Relaxed structures from a DFT study of benzotriazole adsorbed on Si(111), with one H on each top Si atom

They can include metastable forms and reference structures, such as a clean host or a free molecule. Learned potentials proposed many of the starting structures, and made any amorphous part.

A slab (C6H23N3Si54), relaxed in r2SCAN+rVV10 with the first 27 atoms held:
86
Lattice="11.531 0 0 -5.7655 9.9862 0 0 0 31" pbc="T T F"
H 1.922 1.11 5
H 5.766 1.11 5
H 9.609 1.11 5
H 0 4.438 5
H 3.844 4.438 5
H 7.687 4.438 5
H -1.922 7.767 5
H 1.922 7.767 5
H 5.766 7.767 5
Si 1.922 1.11 6.496
Si 5.766 1.11 6.496
Si 9.609 1.11 6.496
Si 0 4.438 6.496
Si 3.844 4.438 6.496
Si 7.687 4.438 6.496
Si -1.922 7.767 6.496
Si 1.922 7.767 6.496
Si 5.766 7.767 6.496
Si 0 0 7.28
Si 3.844 0 7.28
Si 7.687 0 7.28
Si -1.922 3.329 7.28
Si 1.922 3.329 7.28
Si 5.766 3.329 7.28
Si -3.844 6.657 7.28
Si 0 6.657 7.28
Si 3.844 6.657 7.28
Si 1.922 3.327 9.629
Si 5.768 3.329 9.626
Si 9.608 3.327 9.629
Si -3.843 6.655 9.628
Si 0 6.657 9.63
Si 3.844 6.656 9.63
Si -5.765 9.985 9.63
Si -1.922 9.985 9.629
Si 1.922 9.985 9.63
Si -0.002 2.218 10.417
Si 3.848 2.22 10.409
Si 7.687 2.218 10.416
Si -1.921 5.546 10.417
Si 1.922 5.546 10.416
Si 5.767 5.546 10.416
Si -3.843 8.872 10.415
Si 0 8.875 10.418
Si 3.844 8.875 10.417
Si 0.001 2.213 12.769
Si 3.849 2.22 12.755
Si 7.683 2.216 12.768
Si -1.923 5.546 12.769
Si 1.928 5.544 12.769
Si 5.765 5.545 12.767
Si -3.843 8.873 12.766
Si 0 8.878 12.771
Si 3.845 8.873 12.77
Si 1.932 1.109 13.508
Si 5.762 1.109 13.537
Si 9.606 1.107 13.528
Si 0.002 4.434 13.523
Si 3.848 4.433 13.533
Si 7.687 4.435 13.531
Si -1.921 7.765 13.531
Si 1.922 7.764 13.529
Si 5.767 7.763 13.53
H 1.958 1.115 14.992
H 5.755 1.113 15.032
H 9.591 1.106 15.024
H -0.002 4.436 15.024
H 3.85 4.43 15.027
H 7.688 4.436 15.027
H -1.922 7.763 15.028
H 1.923 7.763 15.027
H 5.764 7.754 15.026
H -0.598 2.159 17.13
H 5.187 9.669 17.089
C 0.352 0.224 17.209
C 0.328 1.607 17.231
H 1.429 4.382 17.345
H -4.257 8.399 17.306
C -4.213 9.481 17.332
C 1.561 2.24 17.378
N 1.967 3.535 17.422
C 2.771 0.128 17.481
C 2.766 1.525 17.5
N 3.801 2.425 17.608
N 3.316 3.617 17.56
H -2.068 9.563 17.572

A slab (C6H23N3Si54), relaxed in r2SCAN+rVV10 with the first 27 atoms held:
86
Lattice="11.531 0 0 -5.7655 9.9862 0 0 0 31" pbc="T T F"
H 1.922 1.11 5
H 5.766 1.11 5
H 9.609 1.11 5
H 0 4.438 5
H 3.844 4.438 5
H 7.687 4.438 5
H -1.922 7.767 5
H 1.922 7.767 5
H 5.766 7.767 5
Si 1.922 1.11 6.496
Si 5.766 1.11 6.496
Si 9.609 1.11 6.496
Si 0 4.438 6.496
Si 3.844 4.438 6.496
Si 7.687 4.438 6.496
Si -1.922 7.767 6.496
Si 1.922 7.767 6.496
Si 5.766 7.767 6.496
Si 0 0 7.28
Si 3.844 0 7.28
Si 7.687 0 7.28
Si -1.922 3.329 7.28
Si 1.922 3.329 7.28
Si 5.766 3.329 7.28
Si -3.844 6.657 7.28
Si 0 6.657 7.28
Si 3.844 6.657 7.28
Si 0.002 0 9.628
Si 3.847 0 9.629
Si 7.688 -0.001 9.63
Si -1.921 3.33 9.63
Si 1.923 3.327 9.626
Si 5.767 3.329 9.63
Si -3.843 6.657 9.629
Si 0.001 6.659 9.63
Si 3.846 6.657 9.629
Si 0.002 2.219 10.413
Si 3.845 2.219 10.415
Si 7.689 2.219 10.416
Si -1.92 5.549 10.418
Si 1.924 5.544 10.41
Si 5.767 5.547 10.419
Si -3.84 8.877 10.413
Si 0.001 8.877 10.422
Si 3.847 8.877 10.414
Si 0.004 2.222 12.764
Si 3.845 2.224 12.767
Si 7.688 2.223 12.769
Si -1.919 5.549 12.771
Si 1.927 5.545 12.757
Si 5.767 5.547 12.771
Si -3.841 8.874 12.763
Si 0.006 8.876 12.776
Si 3.85 8.872 12.764
Si 1.925 1.107 13.524
Si 5.766 1.112 13.529
Si 9.613 1.108 13.518
Si 0.006 4.441 13.529
Si 3.845 4.441 13.537
Si 7.69 4.44 13.535
Si -1.919 7.768 13.533
Si 1.931 7.759 13.518
Si 5.772 7.766 13.531
H 1.919 1.105 15.022
H 5.757 1.134 15.024
H 9.622 1.121 15.017
H 0.01 4.437 15.026
H 3.838 4.444 15.032
H 7.692 4.436 15.031
H 1.946 7.73 15.004
H -1.931 7.769 15.029
H 5.777 7.767 15.024
H 7.697 0.69 17.003
H -0.249 9.509 17.116
C 0.667 8.945 17.241
C 1.879 9.608 17.175
H 4.852 9.932 17.209
C 3.019 8.822 17.341
N 4.354 9.069 17.351
H -0.393 7.091 17.499
C 0.585 7.555 17.46
C 1.717 6.781 17.622
C 2.951 7.434 17.561
N 5.058 7.926 17.557
N 4.231 6.945 17.683
H 1.664 5.713 17.787

A slab (C6H23N3Si54), relaxed in r2SCAN+rVV10 with the first 27 atoms held:
86
Lattice="11.531 0 0 -5.7655 9.9862 0 0 0 31" pbc="T T F"
H 1.922 1.11 5
H 5.766 1.11 5
H 9.609 1.11 5
H 0 4.438 5
H 3.844 4.438 5
H 7.687 4.438 5
H -1.922 7.767 5
H 1.922 7.767 5
H 5.766 7.767 5
Si 1.922 1.11 6.496
Si 5.766 1.11 6.496
Si 9.609 1.11 6.496
Si 0 4.438 6.496
Si 3.844 4.438 6.496
Si 7.687 4.438 6.496
Si -1.922 7.767 6.496
Si 1.922 7.767 6.496
Si 5.766 7.767 6.496
Si 0 0 7.28
Si 3.844 0 7.28
Si 7.687 0 7.28
Si -1.922 3.329 7.28
Si 1.922 3.329 7.28
Si 5.766 3.329 7.28
Si -3.844 6.657 7.28
Si 0 6.657 7.28
Si 3.844 6.657 7.28
Si 0.001 0 9.63
Si 7.688 -0.001 9.63
Si -1.921 3.328 9.63
Si 1.923 3.329 9.629
Si 5.766 3.328 9.629
Si -3.841 6.659 9.628
Si 0 6.657 9.629
Si 3.844 6.657 9.63
Si -1.921 9.984 9.627
Si 0.002 2.219 10.418
Si 3.845 2.215 10.411
Si 7.689 2.219 10.415
Si -1.921 5.547 10.417
Si 1.921 5.548 10.418
Si 5.77 5.549 10.411
Si -3.842 8.877 10.419
Si 0.001 8.875 10.416
Si 3.845 8.876 10.417
Si 0.005 2.217 12.77
Si 3.845 2.213 12.758
Si 7.686 2.215 12.766
Si -1.92 5.549 12.769
Si 1.925 5.547 12.77
Si 5.766 5.549 12.76
Si -3.841 8.88 12.772
Si 0.001 8.876 12.768
Si 3.845 8.875 12.77
Si 1.927 1.111 13.54
Si 5.765 1.108 13.531
Si 9.611 1.11 13.528
Si 0.002 4.437 13.531
Si 3.849 4.43 13.508
Si 7.687 4.436 13.523
Si -1.92 7.767 13.533
Si 1.923 7.766 13.531
Si 5.769 7.765 13.529
H 1.932 1.117 15.035
H 5.766 1.107 15.025
H 9.608 1.111 15.025
H -0.004 4.439 15.028
H 3.865 4.418 14.993
H 7.682 4.437 15.023
H -1.917 7.764 15.029
H 1.921 7.774 15.027
H 5.769 7.763 15.026
H 1.64 6.013 17.23
H 3.815 7.145 17.248
C 2.539 5.413 17.303
C 3.789 6.064 17.313
H 1.485 3.528 17.363
C 2.44 4.037 17.377
C 4.98 5.366 17.397
H 5.935 5.875 17.396
N 3.858 1.96 17.532
N 5.765 2.956 17.547
C 3.632 3.315 17.462
C 4.873 3.977 17.47
N 5.129 1.757 17.583
H 6.771 2.978 17.562

A slab (C6H23N3Si54), relaxed in r2SCAN+rVV10 with the first 27 atoms held:
86
Lattice="11.531 0 0 -5.7655 9.9862 0 0 0 31" pbc="T T F"
H 1.922 1.11 5
H 5.766 1.11 5
H 9.609 1.11 5
H 0 4.438 5
H 3.844 4.438 5
H 7.687 4.438 5
H -1.922 7.767 5
H 1.922 7.767 5
H 5.766 7.767 5
Si 1.922 1.11 6.496
Si 5.766 1.11 6.496
Si 9.609 1.11 6.496
Si 0 4.438 6.496
Si 3.844 4.438 6.496
Si 7.687 4.438 6.496
Si -1.922 7.767 6.496
Si 1.922 7.767 6.496
Si 5.766 7.767 6.496
Si 0 0 7.28
Si 3.844 0 7.28
Si 7.687 0 7.28
Si -1.922 3.329 7.28
Si 1.922 3.329 7.28
Si 5.766 3.329 7.28
Si -3.844 6.657 7.28
Si 0 6.657 7.28
Si 3.844 6.657 7.28
Si 0 0 9.628
Si 3.848 0 9.625
Si 7.687 0.001 9.628
Si -1.922 3.329 9.63
Si 1.922 3.327 9.628
Si 5.766 3.33 9.629
Si -0.002 6.657 9.629
Si 3.846 6.657 9.63
Si 7.686 6.654 9.63
Si 0.001 2.219 10.416
Si 3.845 2.217 10.413
Si 7.687 2.22 10.416
Si -1.922 5.547 10.42
Si 1.922 5.547 10.409
Si 5.766 5.545 10.427
Si -3.838 8.877 10.403
Si 0.002 8.875 10.418
Si 3.842 8.877 10.413
Si -3.836 8.878 12.748
Si 0.001 2.217 12.768
Si 3.843 2.211 12.763
Si 7.688 2.224 12.767
Si -1.927 5.546 12.773
Si 1.921 5.542 12.758
Si 5.768 5.544 12.783
Si -0.001 8.875 12.771
Si 3.848 8.88 12.763
Si 1.922 1.103 13.528
Si 5.769 1.109 13.53
Si 9.608 1.112 13.528
Si 0 4.437 13.527
Si 3.839 4.429 13.523
Si -1.924 7.765 13.532
Si 1.927 7.762 13.517
Si 5.777 7.773 13.504
Si 7.689 4.435 13.55
H 1.923 1.093 15.024
H 5.768 1.11 15.026
H 9.608 1.113 15.023
H 0.012 4.439 15.024
H 3.808 4.399 15.017
H 7.697 4.429 15.043
H -1.935 7.774 15.028
H 1.928 7.75 15.018
H 5.809 7.823 14.989
H 3.466 6.146 16.622
N 5.452 5.754 16.924
N 4.342 6.537 16.929
H 2.853 9.036 17.232
N 6.462 6.464 17.294
C 4.645 7.806 17.303
C 3.917 8.989 17.427
C 6.03 7.746 17.541
C 10.402 0.124 17.796
H 9.885 1.07 17.899
C -4.791 8.889 17.914
C 0.26 0.078 18.035
H -3.723 8.845 18.087
H 0.771 0.99 18.316
